Relaxed structures: Fm-3m PtIn2(111) on P-3m1 TiS2(0001)

4 cells of PtIn2(111) on 7 of TiS2(0001), with [01-1] along [5-4-10]; the film is strained by −0.1% and −0.1% in the plane and +0.2% along its normal. The learned potential PET-MAD placed the film on the substrate, for up to three pairs of terminations. DFT then relaxed up to 6 Å on each side of the interface, with the rest of the substrate held and the rest of the film rigid, and the same atoms of each slab alone.

The interface (32 In, 16 Pt, 56 S and 28 Ti atoms), relaxed in r2SCAN+rVV10:
132
Lattice="-1.7061 8.8651 0 -6.8243 -5.9101 0 0 0 50.4" pbc="T T F"
S -6.826 -1.976 7.674
S -3.414 -1.976 7.674
S -5.12 0.979 7.674
S -1.708 0.979 7.674
S -6.826 3.934 7.674
S -3.414 3.934 7.674
S -1.708 6.889 7.674
Ti -5.123 -2.968 9.086
Ti -6.829 -0.013 9.086
Ti -3.417 -0.013 9.086
Ti -5.123 2.942 9.086
Ti -1.711 2.942 9.086
Ti -3.417 5.897 9.086
Ti -1.711 8.852 9.086
S -6.826 -3.945 10.49
S -5.12 -0.99 10.49
S -1.708 -0.99 10.49
S -6.826 1.965 10.49
S -3.414 1.965 10.49
S -5.12 4.92 10.49
S -1.708 4.92 10.49
S -6.824 -1.97 13.4
S -3.412 -1.97 13.4
S -5.118 0.985 13.4
S -1.706 0.985 13.4
S -6.824 3.94 13.4
S -3.412 3.94 13.4
S -1.706 6.895 13.4
Ti -5.118 -2.955 14.807
Ti -6.824 0 14.807
Ti -3.412 0 14.807
Ti 0 0 14.807
Ti -5.118 2.955 14.807
Ti -1.706 2.955 14.807
Ti -3.412 5.91 14.807
S -6.824 -3.94 16.213
S -5.118 -0.985 16.213
S -1.706 -0.985 16.213
S -6.824 1.97 16.213
S -3.412 1.97 16.213
S -5.118 4.925 16.213
S -1.706 4.925 16.213
S -6.824 -1.97 19.124
S -3.412 -1.97 19.124
S -5.118 0.985 19.124
S -1.706 0.985 19.124
S -6.824 3.94 19.124
S -3.412 3.94 19.124
S -1.706 6.895 19.124
Ti -5.118 -2.955 20.53
Ti -6.824 0 20.53
Ti -3.412 0 20.53
Ti 0 0 20.53
Ti -5.118 2.955 20.53
Ti -1.706 2.955 20.53
Ti -3.412 5.91 20.53
S -6.824 -3.94 21.937
S -5.118 -0.985 21.937
S -1.706 -0.985 21.937
S -6.824 1.97 21.937
S -3.412 1.97 21.937
S -5.118 4.925 21.937
S -1.706 4.925 21.937
S -6.824 -1.966 24.839
S -3.417 -1.96 24.837
S -5.133 1.006 24.837
S -1.702 0.983 24.839
S -6.802 3.942 24.841
S -3.418 3.917 24.836
S -1.711 6.886 24.836
Ti -5.114 -2.955 26.218
Ti -6.831 0.001 26.216
Ti -3.462 0.02 26.203
Ti -1.704 2.936 26.214
Ti -8.487 2.974 26.197
Ti -3.424 5.856 26.197
Ti -5.115 2.954 26.286
S -1.703 -0.989 27.595
S -6.813 -3.96 27.677
S -5.108 -0.971 27.682
S -6.832 1.967 27.708
S -3.403 1.958 27.715
S -5.109 4.928 27.707
S -1.722 4.921 27.675
In -5.173 -3.901 29.979
In -5.951 0.473 29.978
In -2.522 3.528 29.968
In -1.703 -0.952 30.126
Pt -3.421 1.019 30.898
Pt -7.662 2.465 30.906
Pt -4.292 5.41 30.896
Pt -6.832 -1.957 30.975
In -4.271 -1.48 31.775
In -0.865 1.483 31.774
In -5.128 2.954 31.765
In -1.714 5.918 31.778
In -3.401 1.05 33.617
In -7.661 2.518 33.624
In -4.257 5.475 33.617
In -6.81 -1.908 33.669
Pt -4.247 -1.422 34.525
Pt -0.844 1.516 34.52
Pt -5.106 3.003 34.521
Pt -1.707 5.96 34.524
In -5.113 -3.906 35.459
In -1.701 -0.951 35.459
In -5.966 0.527 35.459
In -2.554 3.482 35.459
In -4.26 -1.443 37.301
In -0.848 1.512 37.301
In -5.113 2.99 37.301
In -1.701 5.945 37.301
Pt -5.114 -3.905 38.227
Pt -1.701 -0.95 38.227
Pt -5.966 0.528 38.227
Pt -2.554 3.482 38.227
In -6.819 -1.933 39.144
In -3.407 1.023 39.144
In -7.672 2.5 39.144
In -4.26 5.455 39.144
In -5.108 -3.9 40.984
In -1.696 -0.945 40.984
In -5.961 0.533 40.984
In -2.549 3.488 40.984
Pt -6.813 -1.93 41.911
Pt -3.401 1.025 41.911
Pt -7.666 2.503 41.911
Pt -4.254 5.458 41.911
In -4.256 -1.437 42.749
In -0.844 1.518 42.749
In -5.109 2.995 42.749
In -1.696 5.95 42.749

The strained slab of Fm-3m PtIn2(111) alone (32 In and 16 Pt atoms), relaxed in r2SCAN+rVV10:
48
Lattice="-1.7061 8.8651 0 -6.8243 -5.9101 0 0 0 25.92" pbc="T T F"
In -5.12 -3.912 6.549
In -1.708 -0.957 6.549
In -5.973 0.521 6.549
In -2.561 3.476 6.549
Pt -6.837 -1.974 7.446
Pt -3.425 0.981 7.446
Pt -7.69 2.458 7.446
Pt -4.278 5.413 7.446
In -4.28 -1.487 8.346
In -0.868 1.468 8.346
In -5.133 2.946 8.346
In -1.721 5.901 8.346
In -6.814 -1.905 10.177
In -3.402 1.05 10.177
In -7.667 2.528 10.177
In -4.255 5.483 10.177
Pt -4.259 -1.423 11.109
Pt -0.847 1.532 11.109
Pt -5.112 3.01 11.109
Pt -1.7 5.965 11.109
In -5.117 -3.9 12.031
In -1.705 -0.945 12.031
In -5.97 0.532 12.031
In -2.558 3.487 12.031
In -4.263 -1.437 13.874
In -0.851 1.518 13.874
In -5.117 2.996 13.874
In -1.704 5.951 13.874
Pt -5.117 -3.899 14.8
Pt -1.705 -0.944 14.8
Pt -5.97 0.533 14.8
Pt -2.558 3.488 14.8
In -6.823 -1.927 15.717
In -3.41 1.028 15.717
In -7.676 2.506 15.717
In -4.263 5.461 15.717
In -5.112 -3.894 17.556
In -1.7 -0.939 17.556
In -5.965 0.538 17.556
In -2.553 3.493 17.556
Pt -6.817 -1.924 18.484
Pt -3.405 1.031 18.484
Pt -7.67 2.509 18.484
Pt -4.258 5.463 18.484
In -4.259 -1.432 19.321
In -0.847 1.523 19.321
In -5.112 3.001 19.321
In -1.7 5.956 19.321
